Relaxed structures: Pnma GeS(001) on P2/c InTaO4(010)

2 cells of GeS(001) on 3 of InTaO4(010), with [010] along [10-1]; the film is strained by +2.7% and −3.8% in the plane and +0.5% along its normal. The learned potential PET-MAD placed the film on the substrate, for up to three pairs of terminations. DFT then relaxed up to 6 Å on each side of the interface, with the rest of the substrate held and the rest of the film rigid, and the same atoms of each slab alone.

The interface (40 Ge, 24 In, 96 O, 40 S and 24 Ta atoms), relaxed in r2SCAN+rVV10:
224
Lattice="4.957 5.1607 0 -9.5549 5.1607 0 0 0 60.48" pbc="T T F"
O -3.533 2.278 7.346
O 1.304 2.278 7.346
O -5.965 5.47 7.346
O -1.128 5.47 7.346
O 3.709 5.47 7.346
O -3.414 7.439 7.346
In -4.75 3.875 7.883
In 0.087 3.875 7.883
In -4.631 9.036 7.883
Ta -2.392 1.293 8.464
Ta -7.11 6.453 8.464
Ta -2.272 6.453 8.464
O -1.297 2.853 8.983
O -8.2 4.894 8.983
O -3.363 4.894 8.983
O 1.474 4.893 8.983
O -6.015 8.014 8.983
O -1.177 8.014 8.983
O -3.411 2.276 10.131
O 1.427 2.276 10.131
O -6.087 5.466 10.132
O -1.25 5.466 10.132
O 3.587 5.466 10.132
O -3.291 7.436 10.131
Ta -7.167 3.87 10.578
Ta -2.329 3.87 10.578
Ta 2.508 3.87 10.578
In 0.03 1.29 11.384
In -4.688 6.451 11.384
In 0.149 6.451 11.384
O -1.094 3.086 11.758
O -8.404 4.654 11.758
O -3.566 4.654 11.758
O 1.271 4.653 11.758
O -5.811 8.247 11.758
O -0.974 8.247 11.758
O -3.626 2.07 13.112
O 1.212 2.07 13.112
O -5.869 5.671 13.112
O -1.032 5.671 13.112
O 3.805 5.671 13.112
O -3.506 7.23 13.112
In -4.747 3.87 13.454
In 0.09 3.87 13.454
In -4.628 9.031 13.454
Ta -2.389 1.29 14.313
Ta -7.106 6.451 14.313
Ta -2.269 6.451 14.313
O -1.312 2.906 14.725
O -8.183 4.835 14.725
O -3.346 4.835 14.725
O 1.491 4.835 14.725
O -6.029 8.067 14.725
O -1.192 8.067 14.725
O -3.406 2.255 15.905
O 1.431 2.255 15.905
O -6.089 5.486 15.905
O -1.252 5.486 15.905
O 3.585 5.486 15.905
O -3.286 7.415 15.905
Ta -7.166 3.87 16.318
Ta -2.329 3.87 16.318
Ta 2.508 3.87 16.318
In 0.03 1.29 17.177
In -4.688 6.451 17.177
In 0.15 6.451 17.177
O -1.092 3.091 17.518
O -8.403 4.65 17.518
O -3.566 4.65 17.518
O 1.272 4.65 17.518
O -5.81 8.252 17.518
O -0.972 8.252 17.518
O -3.626 2.07 18.894
O 1.212 2.07 18.894
O -5.869 5.671 18.894
O -1.032 5.671 18.894
O 3.805 5.671 18.894
O -3.506 7.23 18.894
In -4.747 3.87 19.235
In 0.09 3.87 19.235
In -4.628 9.031 19.235
Ta -2.389 1.29 20.095
Ta -7.106 6.451 20.095
Ta -2.269 6.451 20.095
O -1.312 2.906 20.507
O -8.183 4.835 20.507
O -3.346 4.835 20.507
O 1.491 4.835 20.507
O -6.029 8.067 20.507
O -1.192 8.067 20.507
O -3.406 2.255 21.687
O 1.431 2.255 21.687
O -6.089 5.486 21.687
O -1.252 5.486 21.687
O 3.585 5.486 21.687
O -3.286 7.415 21.687
Ta -7.166 3.87 22.099
Ta -2.329 3.87 22.099
Ta 2.508 3.87 22.099
In 0.03 1.29 22.959
In -4.688 6.451 22.959
In 0.15 6.451 22.959
O -1.092 3.091 23.3
O -8.403 4.65 23.3
O -3.566 4.65 23.3
O 1.272 4.65 23.3
O -5.81 8.252 23.3
O -0.972 8.252 23.3
O -3.615 2.068 24.662
O 1.207 2.066 24.679
O -5.877 5.666 24.677
O -1.044 5.669 24.657
O 3.806 5.663 24.66
O -3.511 7.223 24.668
In -4.735 3.864 24.998
In 0.094 3.88 25.019
In -4.628 9.032 25.031
Ta -2.371 1.297 25.859
Ta -2.308 6.392 25.859
Ta -7.099 6.472 25.869
O -1.286 2.887 26.278
O -8.188 4.842 26.311
O -3.344 4.812 26.282
O 1.482 4.864 26.287
O -1.18 8.039 26.256
O -6.063 8.078 26.267
O -6.036 5.439 27.43
O -1.216 5.438 27.439
O -3.307 7.425 27.43
O 1.437 2.248 27.52
O -3.409 2.289 27.451
O 3.615 5.472 27.459
Ta -7.064 3.815 27.797
Ta 2.476 3.905 27.943
Ta -2.272 3.831 27.97
In 0.175 6.428 28.606
In 0.039 1.257 28.696
In -4.665 6.413 28.721
O -1.027 8.067 29.017
O -5.858 8.232 29.042
O -1.151 2.888 29.12
O -8.266 4.725 29.149
O -3.384 4.758 29.112
O 1.354 4.837 29.115
Ge -3.779 8.531 30.51
Ge -6.011 5.735 30.979
S 1.869 2.088 31.649
S 4.321 4.882 31.594
S -6.87 3.851 32.002
Ge -2.715 4.685 32.376
S -4.391 6.38 32.446
Ge -0.199 7.232 32.367
Ge -6.226 8.51 33.244
Ge -8.691 5.814 33.347
S -0.747 2.364 33.929
S 1.704 4.967 33.905
S -4.069 3.431 33.994
S -1.554 6.112 33.978
Ge -5.761 5.154 34.654
Ge -3.274 7.784 34.711
Ge -2.194 1.271 35.551
Ge 0.282 3.837 35.554
S -4.28 6.214 36.23
S 1.928 2.185 36.289
S 4.396 4.759 36.304
S -1.795 8.783 36.325
Ge -2.635 4.544 36.876
Ge -0.156 7.125 36.876
Ge -8.658 5.838 37.911
Ge -6.179 8.418 37.911
S -0.75 2.375 38.528
S -4.08 3.458 38.479
S 1.728 4.955 38.528
S -1.602 6.038 38.479
Ge -5.737 5.148 39.087
Ge -3.258 7.728 39.087
Ge -2.197 1.284 40.13
Ge 0.282 3.864 40.13
S 1.931 2.168 40.738
S -6.765 3.656 40.691
S 4.41 4.749 40.738
S -4.286 6.236 40.691
Ge -2.635 4.544 41.306
Ge -0.156 7.125 41.306
Ge -8.658 5.838 42.341
Ge -6.179 8.418 42.341
S -4.08 3.458 42.909
S -1.602 6.038 42.909
S -0.75 2.375 42.958
S 1.728 4.955 42.958
Ge -5.737 5.148 43.517
Ge -3.258 7.728 43.517
Ge -2.197 1.284 44.56
Ge 0.282 3.864 44.56
S -6.765 3.656 45.12
S -4.286 6.236 45.12
S 1.931 2.168 45.168
S 4.41 4.749 45.168
Ge -2.635 4.544 45.736
Ge -0.156 7.125 45.736
Ge -8.658 5.838 46.771
Ge -6.179 8.418 46.771
S -4.08 3.458 47.338
S -1.602 6.038 47.338
S -0.723 2.38 47.44
S 1.756 4.96 47.44
Ge -5.739 5.096 48.069
Ge -3.261 7.676 48.069
Ge -2.204 1.332 49.032
Ge 0.275 3.913 49.032
S 1.974 2.26 49.745
S 4.452 4.84 49.745
S -4.271 6.162 49.664
S -1.793 8.743 49.664
Ge -2.637 4.453 50.258
Ge -0.159 7.033 50.258
Ge -8.59 5.923 51.328
Ge -6.111 8.504 51.328
S -0.74 2.484 51.856
S -4.134 3.366 51.861
S 1.739 5.064 51.856
S -1.655 5.947 51.861
Ge -2.683 1.896 53.136
Ge -0.205 4.476 53.136

The strained slab of Pnma GeS(001) alone (40 Ge and 40 S atoms), relaxed in r2SCAN+rVV10:
80
Lattice="4.957 5.1607 0 -9.5549 5.1607 0 0 0 35.84" pbc="T T F"
Ge -6.217 5.752 6.654
Ge -3.739 8.333 6.654
S 1.871 2.084 7.873
S 4.349 4.665 7.874
S -6.783 3.794 7.964
S -4.304 6.375 7.964
Ge -2.59 4.64 8.445
Ge -0.111 7.22 8.445
Ge -8.669 5.747 9.489
Ge -6.191 8.328 9.49
S -4.036 3.54 10.031
S -1.558 6.121 10.031
S -0.746 2.3 10.06
S 1.732 4.881 10.06
Ge -5.761 5.206 10.725
Ge -3.284 7.786 10.726
Ge -2.211 1.229 11.665
Ge 0.269 3.81 11.664
S -6.753 3.675 12.31
S -4.275 6.255 12.311
S 1.921 2.169 12.399
S 4.399 4.75 12.398
Ge -2.647 4.558 12.972
Ge -0.168 7.138 12.972
Ge -8.67 5.852 14.007
Ge -6.192 8.432 14.007
S -0.763 2.389 14.624
S -4.093 3.472 14.575
S 1.716 4.969 14.624
S -1.614 6.052 14.575
Ge -5.749 5.161 15.183
Ge -3.27 7.742 15.183
Ge -2.209 1.297 16.226
Ge 0.269 3.878 16.226
S 1.919 2.182 16.834
S -6.777 3.67 16.787
S 4.398 4.763 16.834
S -4.299 6.25 16.787
Ge -2.647 4.558 17.402
Ge -0.168 7.138 17.402
Ge -8.67 5.852 18.437
Ge -6.192 8.432 18.437
S -4.093 3.472 19.004
S -1.614 6.052 19.004
S -0.763 2.389 19.053
S 1.716 4.969 19.053
Ge -5.749 5.161 19.613
Ge -3.27 7.742 19.613
Ge -2.209 1.297 20.655
Ge 0.269 3.878 20.655
S -6.777 3.67 21.216
S -4.299 6.25 21.216
S 1.919 2.182 21.263
S 4.398 4.763 21.263
Ge -2.647 4.558 21.832
Ge -0.168 7.138 21.832
Ge -8.67 5.852 22.867
Ge -6.192 8.432 22.867
S -4.093 3.472 23.434
S -1.614 6.052 23.434
S -0.735 2.394 23.536
S 1.743 4.974 23.536
Ge -5.751 5.11 24.165
Ge -3.273 7.69 24.165
Ge -2.216 1.346 25.128
Ge 0.263 3.927 25.128
S 1.962 2.273 25.841
S 4.44 4.854 25.841
S -4.283 6.176 25.76
S -1.805 8.757 25.76
Ge -2.65 4.466 26.354
Ge -0.171 7.047 26.354
Ge -8.602 5.937 27.424
Ge -6.123 8.517 27.424
S -0.752 2.498 27.952
S -4.146 3.38 27.956
S 1.726 5.078 27.952
S -1.667 5.96 27.956
Ge -2.695 1.91 29.232
Ge -0.217 4.49 29.232
